Relaxed crystal structures

Sb2SeS2 (Pnma), relaxed in r2SCAN+rVV10:
{"group": "Pnma", "cell": {"a": 8.658, "b": 5.49, "c": 11.823}, "sites": [["Sb", "4c", 0.138, 0.25, 0.2345], ["Sb", "4c", 0.1504, 0.25, 0.9054], ["Se", "4c", 0.3411, 0.25, 0.0732], ["S", "4c", 0.3635, 0.25, 0.7662], ["S", "4c", 0.4018, 0.25, 0.3962]]}

Sb2S3 (Pnma), relaxed in r2SCAN+rVV10:
{"group": "Pnma", "cell": {"a": 11.472, "b": 3.841, "c": 11.215}, "sites": [["Sb", "4c", 0.029, 0.25, 0.1734], ["Sb", "4c", 0.3525, 0.25, 0.9652], ["S", "4c", 0.0496, 0.25, 0.6224], ["S", "4c", 0.2048, 0.25, 0.3092], ["S", "4c", 0.376, 0.25, 0.5607]]}

Sb2Se2S (R-3m), relaxed in rVV10:
{"group": "R-3m", "cell": {"a": 4.077, "c": 28.36}, "sites": [["Sb", "6c", 0, 0, 0.3965], ["Se", "6c", 0, 0, 0.214], ["S", "3a", 0, 0, 0]]}

Sb4Se3S3 (Pmc21), relaxed in r2SCAN+rVV10:
{"group": "Pmc2_1", "cell": {"a": 3.913, "b": 11.407, "c": 11.611}, "sites": [["Sb", "2a", 0, 0.0885, 0], ["Sb", "2a", 0, 0.2937, 0.3222], ["Sb", "2b", 0.5, 0.2098, 0.6225], ["Sb", "2b", 0.5, 0.4212, 0.9395], ["Se", "2a", 0, 0.049, 0.6869], ["Se", "2a", 0, 0.3815, 0.5285], ["Se", "2b", 0.5, 0.1233, 0.4152], ["S", "2a", 0, 0.3099, 0.8472], ["S", "2b", 0.5, 0.1968, 0.0932], ["S", "2b", 0.5, 0.4454, 0.2651]]}

Sb4Se3S3 (Pmc21), relaxed in r2SCAN+rVV10:
{"group": "Pmc2_1", "cell": {"a": 3.92, "b": 11.435, "c": 11.943}, "sites": [["Sb", "2a", 0, 0.0673, 0], ["Sb", "2a", 0, 0.2809, 0.3265], ["Sb", "2b", 0.5, 0.2186, 0.6086], ["Sb", "2b", 0.5, 0.4217, 0.9393], ["S", "2a", 0, 0.0684, 0.6664], ["S", "2a", 0, 0.3704, 0.5141], ["S", "2b", 0.5, 0.1284, 0.4219], ["Se", "2a", 0, 0.3028, 0.8412], ["Se", "2b", 0.5, 0.1871, 0.0988], ["Se", "2b", 0.5, 0.4403, 0.2599]]}

SbS (P-3m1), relaxed in r2SCAN+rVV10:
{"group": "P-3m1", "cell": {"a": 3.955, "c": 22.839}, "sites": [["Sb", "2c", 0, 0, 0.1216], ["Sb", "2d", "1/3", "2/3", 0.2769], ["Sb", "2d", "1/3", "2/3", 0.5365], ["S", "2c", 0, 0, 0.3389], ["S", "2d", "1/3", "2/3", 0.0609], ["S", "2d", "1/3", "2/3", 0.8001]]}

Sb8S3 (R-3m), relaxed in r2SCAN+rVV10:
{"group": "R-3m", "cell": {"a": 4.148, "c": 61.63}, "sites": [["Sb", "6c", 0, 0, 0.0873], ["Sb", "6c", 0, 0, 0.1795], ["Sb", "6c", 0, 0, 0.36], ["Sb", "6c", 0, 0, 0.4463], ["S", "3a", 0, 0, 0], ["S", "6c", 0, 0, 0.2854]]}

Sb10Se3 (R-3m), relaxed in r2SCAN+rVV10:
{"group": "R-3m", "cell": {"a": 4.228, "c": 74.199}, "sites": [["Sb", "6c", 0, 0, 0.0761], ["Sb", "6c", 0, 0, 0.1505], ["Sb", "6c", 0, 0, 0.2363], ["Sb", "6c", 0, 0, 0.3097], ["Sb", "6c", 0, 0, 0.4629], ["Se", "3a", 0, 0, 0], ["Se", "6c", 0, 0, 0.3766]]}
